Relaxed structures: In3Se4

One point defect at a time was put into a sheet of In3Se4: Se vacancy (6-fold site); In vacancy (6-fold site). The perfect cell has 28 atoms. Its lattice was held, and the atoms relaxed.

A sheet of In3Se4, relaxed in r2SCAN (our DFT code):
28
Lattice="8.0251 0 0 -4.0126 6.95 0 0 0 22.9432" pbc="T T F"
Se 0 0 6.59
Se 4.013 0 6.59
Se -2.006 3.475 6.59
Se 2.006 3.475 6.59
In 0 2.317 7.888
In 4.013 2.317 7.888
In -2.006 5.792 7.888
In 2.006 5.792 7.888
Se 2.006 1.158 9.83
Se 6.019 1.158 9.83
Se 0 4.633 9.83
Se 4.013 4.633 9.83
In 0 0 11.472
In 4.013 0 11.472
In -2.006 3.475 11.472
In 2.006 3.475 11.472
Se 0 2.317 13.113
Se 4.013 2.317 13.113
Se -2.006 5.792 13.113
Se 2.006 5.792 13.113
In 2.006 1.158 15.055
In 6.019 1.158 15.055
In 0 4.633 15.055
In 4.013 4.633 15.055
Se 0 0 16.353
Se 4.013 0 16.353
Se -2.006 3.475 16.353
Se 2.006 3.475 16.353

A sheet of In3Se4, relaxed in PBEsol (our DFT code):
28
Lattice="7.9599 0 0 -3.9799 6.8934 0 0 0 22.9432" pbc="T T F"
Se 0 0 6.607
Se 3.98 0 6.607
Se -1.99 3.447 6.607
Se 1.99 3.447 6.607
In 0 2.298 7.921
In 3.98 2.298 7.921
In -1.99 5.745 7.921
In 1.99 5.745 7.921
Se 1.99 1.149 9.836
Se 5.97 1.149 9.836
Se 0 4.596 9.836
Se 3.98 4.596 9.836
In 0 0 11.472
In 3.98 0 11.472
In -1.99 3.447 11.472
In 1.99 3.447 11.472
Se 0 2.298 13.107
Se 3.98 2.298 13.107
Se -1.99 5.745 13.107
Se 1.99 5.745 13.107
In 1.99 1.149 15.023
In 5.97 1.149 15.023
In 0 4.596 15.023
In 3.98 4.596 15.023
Se 0 0 16.336
Se 3.98 0 16.336
Se -1.99 3.447 16.336
Se 1.99 3.447 16.336

A sheet of In3Se4, relaxed in r2SCAN+SOC (our DFT code):
28
Lattice="8.0238 0 0 -4.0119 6.9488 0 0 0 22.9432" pbc="T T F"
Se 0 0 6.59
Se 4.012 0 6.59
Se -2.006 3.474 6.59
Se 2.006 3.474 6.59
In 0 2.316 7.888
In 4.012 2.316 7.888
In -2.006 5.791 7.888
In 2.006 5.791 7.888
Se 2.006 1.158 9.83
Se 6.018 1.158 9.83
Se 0 4.633 9.83
Se 4.012 4.633 9.83
In 0 0 11.472
In 4.012 0 11.472
In -2.006 3.474 11.472
In 2.006 3.474 11.472
Se 0 2.316 13.113
Se 4.012 2.316 13.113
Se -2.006 5.791 13.113
Se 2.006 5.791 13.113
In 2.006 1.158 15.055
In 6.018 1.158 15.055
In 0 4.633 15.055
In 4.012 4.633 15.055
Se 0 0 16.353
Se 4.012 0 16.353
Se -2.006 3.474 16.353
Se 2.006 3.474 16.353

A sheet of In3Se4, relaxed in BLYP (SIESTA):
28
Lattice="8.3546 0 0 -4.1773 7.2353 0 0 0 22.9432" pbc="T T F"
Se 0 0 6.41
Se 4.177 0 6.41
Se -2.089 3.618 6.41
Se 2.089 3.618 6.41
In 0 2.412 7.736
In 4.177 2.412 7.736
In -2.089 6.029 7.736
In 2.089 6.029 7.736
Se 2.089 1.206 9.77
Se 6.266 1.206 9.77
Se 0 4.824 9.77
Se 4.177 4.824 9.77
In 0 0 11.472
In 4.177 0 11.472
In -2.089 3.618 11.472
In 2.089 3.618 11.472
Se 0 2.412 13.173
Se 4.177 2.412 13.173
Se -2.089 6.029 13.173
Se 2.089 6.029 13.173
In 2.089 1.206 15.207
In 6.266 1.206 15.207
In 0 4.824 15.207
In 4.177 4.824 15.207
Se 0 0 16.533
Se 4.177 0 16.533
Se -2.089 3.618 16.533
Se 2.089 3.618 16.533

A neutral Se vacancy (6-fold site) in a sheet of In3Se4, 28-atom cell, relaxed in r2SCAN (our DFT code):
27
Lattice="8.0251 0 0 -4.0126 6.95 0 0 0 22.9432" pbc="T T F"
Se 4.013 0 6.486
Se 2.036 3.492 6.589
Se 5.989 3.492 6.589
Se 4.013 6.916 6.589
In 0 2.317 7.796
In 4.013 2.273 7.885
In -1.969 5.813 7.885
In 1.969 5.813 7.885
Se 2.076 1.118 9.726
Se 5.949 1.118 9.726
Se 0 4.714 9.726
Se 4.013 4.633 9.929
In 4.013 0 11.401
In 0 0.119 11.51
In -1.903 3.416 11.51
In 1.903 3.416 11.51
Se 4.013 2.19 13.222
Se -1.897 5.855 13.222
Se 1.897 5.855 13.222
In 4.013 4.633 14.966
In 2.155 1.072 15.1
In 5.87 1.072 15.1
In 0 4.805 15.1
Se 0 0.036 16.245
Se -1.975 3.457 16.245
Se 1.975 3.457 16.245
Se 4.013 0 16.644

A neutral Se vacancy (6-fold site) in a sheet of In3Se4, 28-atom cell, relaxed in PBEsol (our DFT code):
27
Lattice="7.9599 0 0 -3.9799 6.8934 0 0 0 22.9432" pbc="T T F"
Se 3.98 0 6.541
Se 2.013 3.46 6.607
Se 5.947 3.46 6.607
Se 3.98 6.867 6.607
In 0 2.298 7.863
In 3.98 2.273 7.921
In -1.969 5.757 7.921
In 1.969 5.757 7.921
Se 2.041 1.119 9.76
Se 5.919 1.119 9.76
Se 0 4.655 9.76
Se 3.98 4.596 9.914
In 3.98 0 11.399
In 0 0.103 11.51
In -1.9 3.395 11.51
In 1.9 3.395 11.51
Se 3.98 2.186 13.183
Se -1.893 5.801 13.183
Se 1.893 5.801 13.183
In 3.98 4.596 14.93
In 2.128 1.069 15.057
In 5.832 1.069 15.057
In 0 4.755 15.057
Se 0 0.032 16.229
Se -1.962 3.431 16.229
Se 1.962 3.431 16.229
Se 3.98 0 16.6

A neutral Se vacancy (6-fold site) in a sheet of In3Se4, 28-atom cell, relaxed in r2SCAN+SOC (our DFT code):
27
Lattice="8.0238 0 0 -4.0119 6.9488 0 0 0 22.9432" pbc="T T F"
Se 4.012 0 6.486
Se 2.036 3.492 6.589
Se 5.988 3.492 6.589
Se 4.012 6.914 6.589
In 0 2.316 7.796
In 4.012 2.273 7.885
In -1.969 5.812 7.885
In 1.969 5.812 7.885
Se 2.075 1.118 9.727
Se 5.948 1.118 9.727
Se 0 4.713 9.727
Se 4.012 4.633 9.929
In 4.012 0 11.401
In 0 0.118 11.509
In -1.903 3.415 11.509
In 1.903 3.415 11.509
Se 4.012 2.19 13.222
Se -1.897 5.854 13.222
Se 1.897 5.854 13.222
In 4.012 4.633 14.967
In 2.155 1.072 15.1
In 5.869 1.072 15.1
In 0 4.804 15.1
Se 0 0.036 16.245
Se -1.975 3.457 16.245
Se 1.975 3.457 16.245
Se 4.012 0 16.644

A neutral Se vacancy (6-fold site) in a sheet of In3Se4, 28-atom cell, relaxed in BLYP (SIESTA):
27
Lattice="8.3546 0 0 -4.1773 7.2353 0 0 0 22.9432" pbc="T T F"
Se 4.177 0 6.264
Se 2.126 3.639 6.379
Se 6.228 3.639 6.379
Se 4.177 7.192 6.379
In 0 2.412 7.549
In 4.177 2.35 7.718
In -2.035 6.061 7.718
In 2.035 6.061 7.718
Se 2.195 1.144 9.629
Se 6.159 1.144 9.629
Se 0 4.947 9.629
Se 4.177 4.824 9.726
In 0 0.021 11.436
In 4.177 0 11.416
In -2.071 3.607 11.436
In 2.071 3.607 11.436
Se 4.177 2.251 13.379
Se -1.95 6.11 13.379
Se 1.95 6.11 13.379
In 4.177 4.824 15.17
In 2.258 1.108 15.321
In 6.097 1.108 15.321
In 0 5.019 15.321
Se 0 0.046 16.475
Se -2.049 3.595 16.475
Se 2.049 3.595 16.475
Se 4.177 0 16.913

A neutral In vacancy (6-fold site) in a sheet of In3Se4, 28-atom cell, relaxed in r2SCAN (our DFT code):
27
Lattice="8.0251 0 0 -4.0126 6.95 0 0 0 22.9432" pbc="T T F"
Se 4.019 6.935 6.637
Se 4.026 0.031 6.724
Se 5.983 3.426 6.715
Se 2.039 3.452 6.695
In 0.014 2.295 7.915
In -2.002 5.772 7.904
In 2.027 5.78 7.932
In 3.991 2.315 8.22
Se 1.997 1.198 9.87
Se 5.931 1.192 9.888
Se -0.053 4.642 9.903
Se 3.967 4.598 9.865
In 3.984 0.004 11.487
In 1.98 3.483 11.48
In 5.992 3.475 11.494
Se 3.96 2.317 13.071
Se -0.045 2.361 13.109
Se -2.015 5.761 13.104
Se 1.919 5.767 13.086
In -0.022 4.644 14.753
In 6.04 1.179 15.042
In 2.011 1.187 15.069
In 4.026 4.664 15.059
Se 0.013 6.927 16.25
Se 0.007 0.023 16.337
Se -1.973 3.507 16.278
Se 1.971 3.532 16.259

A neutral In vacancy (6-fold site) in a sheet of In3Se4, 28-atom cell, relaxed in PBEsol (our DFT code):
27
Lattice="7.9599 0 0 -3.9799 6.8934 0 0 0 22.9432" pbc="T T F"
Se 3.982 0.038 6.74
Se 2.015 3.414 6.719
Se 5.919 3.414 6.727
Se 3.974 6.887 6.656
In -2 5.738 7.95
In -0.01 2.284 7.956
In 1.999 5.73 7.959
In 3.962 2.298 8.243
Se 1.99 1.17 9.886
Se 5.917 1.179 9.892
Se -0.029 4.6 9.9
Se 3.949 4.572 9.877
In 3.961 0.004 11.487
In 1.971 3.451 11.484
In 5.951 3.451 11.49
Se -0.031 2.33 13.097
Se 3.951 2.302 13.074
Se -1.99 5.732 13.088
Se 1.937 5.723 13.081
In -0.017 4.604 14.731
In 1.98 1.164 15.024
In 5.979 1.172 15.015
In 3.97 4.618 15.018
Se 1.939 3.488 16.247
Se 0.002 6.864 16.234
Se -0.006 0.015 16.318
Se -1.965 3.488 16.255

A neutral In vacancy (6-fold site) in a sheet of In3Se4, 28-atom cell, relaxed in r2SCAN+SOC (our DFT code):
27
Lattice="8.0238 0 0 -4.0119 6.9488 0 0 0 22.9432" pbc="T T F"
Se -3.998 6.938 6.636
Se 4.033 0.035 6.718
Se 5.983 3.424 6.713
Se 2.04 3.453 6.688
In 0.018 2.299 7.916
In -1.99 5.77 7.894
In 2.036 5.78 7.927
In 3.987 2.316 8.219
Se 1.99 1.198 9.869
Se 5.922 1.194 9.889
Se -0.064 4.641 9.903
Se 3.957 4.596 9.864
In 3.982 0.004 11.487
In 1.977 3.48 11.476
In 5.989 3.478 11.497
Se 3.948 2.317 13.071
Se -0.055 2.361 13.109
Se -2.022 5.76 13.105
Se 1.91 5.763 13.085
In -0.025 4.641 14.755
In 6.048 1.177 15.047
In 2.021 1.187 15.08
In 4.03 4.659 15.058
Se 0.014 0.02 16.338
Se -1.972 3.504 16.286
Se 1.971 3.534 16.261
Se 0.021 6.923 16.256
